Relaxed structures: In0.1875Ga0.8125P/ZnS0.8125Te0.1875 on In0.125Ga0.875P(110)

Each layer is strained to the substrate's lattice, and an alloy is one quasirandom cell.

Bulk ZnS0.8125Te0.1875, strained in its (110) plane (ZnS0.8125Te0.1875), relaxed in r2SCAN+rVV10:
{"group": "Pmm2", "cell": {"a": 7.765, "b": 7.806, "c": 10.982}, "sites": [["S", "1b", 0, 0.5, 0.1258], ["S", "1b", 0, 0.5, 0.6246], ["S", "1c", 0.5, 0, 0.6255], ["S", "1d", 0.5, 0.5, 0.124], ["S", "1d", 0.5, 0.5, 0.6255], ["S", "4i", 0.2534, 0.2598, 0.3796], ["S", "4i", 0.2537, 0.261, 0.8711], ["Te", "1a", 0, 0, 0.126], ["Te", "1a", 0, 0, 0.625], ["Te", "1c", 0.5, 0, 0.1255], ["Zn", "2e", 0.2498, 0, 0.9746], ["Zn", "2e", 0.2686, 0, 0.4889], ["Zn", "2f", 0.2509, 0.5, 0.5071], ["Zn", "2f", 0.2513, 0.5, 0.0034], ["Zn", "2g", 0, 0.269, 0.2619], ["Zn", "2g", 0, 0.2708, 0.7577], ["Zn", "2h", 0.5, 0.2534, 0.746], ["Zn", "2h", 0.5, 0.2719, 0.258]]}

A superlattice of the two layers (26 Ga, 6 In, 32 P, 26 S, 6 Te and 32 Zn atoms), relaxed in r2SCAN:
128
Lattice="7.7655 0 0 0 10.982 0 0 0 31.2769" pbc="T T T"
P 1.945 3.953 1.006
P 5.734 9.534 1.033
In 0.005 10.978 1.04
P 5.827 3.957 1.08
In 0.008 5.476 1.091
In 3.881 5.478 1.079
P 2.032 9.541 1.079
Ga 3.878 10.949 1.096
P 3.887 1.396 3.007
Ga 1.96 2.776 3.031
P 7.763 1.478 3.076
Ga 5.807 2.786 3.086
P 3.887 6.988 3.087
P 7.764 7.012 3.078
Ga 1.957 8.334 3.087
Ga 5.81 8.346 3.063
Ga 0.003 0.066 4.943
P 1.955 4.19 4.945
Ga 0.002 5.556 4.943
Ga 3.883 5.552 4.941
Ga 3.882 0.058 4.953
P 5.812 4.196 4.98
P 1.941 9.71 4.986
P 5.826 9.712 4.974
P 0.001 1.48 6.799
P 0.001 6.992 6.815
P 3.882 6.967 6.805
P 3.883 1.398 6.891
Ga 1.96 2.777 6.857
Ga 5.807 2.774 6.872
Ga 1.957 8.312 6.877
Ga 5.809 8.312 6.87
Ga 3.882 0.039 8.855
In 0 0.059 8.873
P 1.941 3.986 8.869
P 5.824 3.987 8.872
In 0 5.546 8.871
In 3.882 5.546 8.879
P 2.031 9.574 8.869
P 5.734 9.574 8.868
P 3.882 1.378 10.826
Ga 1.96 2.761 10.871
Ga 5.805 2.759 10.863
P 0.001 7.002 10.918
P 3.881 6.969 10.949
Ga 1.959 8.321 10.867
Ga 5.806 8.32 10.871
P 0 1.465 10.954
P 5.817 4.197 12.745
Ga 0.001 0.068 12.83
Ga 3.881 0.064 12.783
P 1.948 4.192 12.77
Ga 0 5.56 12.782
Ga 3.882 5.557 12.819
P 1.94 9.699 12.777
P 5.824 9.702 12.785
Ga 1.938 2.738 14.636
Ga 5.827 2.745 14.597
Ga 1.94 8.224 14.605
Ga 5.825 8.235 14.623
P 3.886 1.417 14.705
P 7.761 1.416 14.747
P 3.885 6.909 14.734
P 7.763 6.898 14.715
S 5.822 4.085 16.528
Zn 0.004 5.454 16.541
Zn 3.878 5.454 16.549
S 1.94 9.574 16.54
S 1.942 4.086 16.587
S 5.825 9.561 16.583
Zn 0.005 10.961 16.586
Zn 3.878 10.964 16.557
Zn 5.822 2.608 18.334
Zn 1.941 8.09 18.334
Zn 5.823 8.038 18.381
S 0.032 1.378 18.486
S 3.849 1.372 18.472
Zn 1.942 2.753 18.519
S 0.028 6.756 18.488
S 3.853 6.757 18.492
Zn 0.001 0.238 20.505
Zn 3.881 0.239 20.505
S 1.941 4.066 20.497
Te 5.821 4.06 20.464
Zn 0.141 5.559 20.506
Zn 3.738 5.559 20.506
Te 1.941 9.557 20.461
Te 5.823 9.561 20.466
S 0.03 1.369 22.529
S 3.852 1.362 22.542
Zn 1.943 2.741 22.469
S 0.02 6.769 22.518
S 3.861 6.772 22.512
Zn 5.822 2.61 22.592
Zn 1.941 8.1 22.59
Zn 5.823 8.076 22.568
S 1.943 4.069 24.385
S 5.822 4.069 24.388
Zn 0.004 5.364 24.387
Zn 3.878 5.366 24.375
S 1.939 9.56 24.387
S 5.823 9.55 24.387
Zn 0.01 10.888 24.378
Zn 3.869 10.89 24.41
S 0.029 1.38 26.22
Zn 5.82 2.621 26.194
S 3.86 6.765 26.244
Zn 1.939 8.09 26.175
Zn 5.826 8.059 26.196
S 3.852 1.369 26.274
Zn 1.944 2.75 26.311
S 0.022 6.754 26.267
Zn 0.001 0.222 28.223
Zn 3.737 5.55 28.244
Zn 3.883 0.213 28.304
S 1.946 4.058 28.289
Te 5.814 4.05 28.337
Zn 0.14 5.546 28.287
Te 1.939 9.553 28.298
Te 5.828 9.555 28.288
S 0.034 1.416 30.211
S 3.852 6.823 30.218
Zn 1.968 2.767 30.3
S 0.028 6.855 30.251
S 3.859 1.313 30.38
Zn 5.805 8.141 30.449
Zn 5.808 2.621 30.494
Zn 1.959 8.187 30.493
